Relaxed structures: P3121 Te(10-10) on Pnnm RuSb2(010)

3 cells of Te(10-10) on 4 of RuSb2(010), with [0001] along [100]; the film is strained by +0.2% and −4.4% in the plane and +2.5% along its normal. The learned potential PET-MAD placed the film on the substrate, for up to three pairs of terminations. DFT then relaxed up to 6 Å on each side of the interface, with the rest of the substrate held and the rest of the film rigid, and the same atoms of each slab alone.

The strained slab of P3121 Te(10-10) alone (Te54), relaxed in r2SCAN+rVV10:
54
Lattice="0 5.9599 0 -12.8049 0 0 0 0 35.84" pbc="T T F"
Te -9.704 4.65 6.966
Te -5.434 4.649 6.967
Te -1.166 4.649 6.967
Te -12.243 2.623 7.926
Te -7.976 2.624 7.927
Te -3.706 2.623 7.926
Te -9.744 0.625 8.983
Te -5.476 0.625 8.982
Te -1.207 0.624 8.983
Te -11.898 4.46 10.945
Te -7.63 4.46 10.945
Te -3.361 4.46 10.944
Te -10.167 2.425 11.974
Te -5.899 2.425 11.974
Te -1.63 2.425 11.974
Te -11.909 0.433 13.008
Te -7.641 0.433 13.008
Te -3.373 0.433 13.008
Te -9.788 4.415 14.91
Te -5.519 4.415 14.91
Te -1.251 4.415 14.91
Te -12.301 2.425 15.94
Te -8.033 2.425 15.94
Te -3.764 2.425 15.94
Te -9.775 0.433 16.974
Te -5.507 0.433 16.974
Te -1.238 0.433 16.974
Te -11.922 4.415 18.876
Te -7.653 4.415 18.876
Te -3.385 4.415 18.876
Te -10.167 2.425 19.905
Te -5.899 2.425 19.905
Te -1.63 2.425 19.905
Te -11.909 0.433 20.939
Te -7.641 0.433 20.939
Te -3.373 0.433 20.939
Te -9.788 4.415 22.841
Te -5.519 4.415 22.841
Te -1.251 4.415 22.841
Te -12.301 2.425 23.87
Te -8.033 2.425 23.87
Te -3.764 2.425 23.87
Te -9.761 0.393 24.9
Te -5.492 0.393 24.9
Te -1.224 0.393 24.9
Te -11.875 4.192 26.893
Te -7.606 4.192 26.893
Te -3.338 4.192 26.893
Te -10.11 2.193 27.997
Te -5.842 2.193 27.997
Te -1.574 2.193 27.997
Te -11.832 0.169 28.942
Te -7.564 0.169 28.942
Te -3.295 0.169 28.942
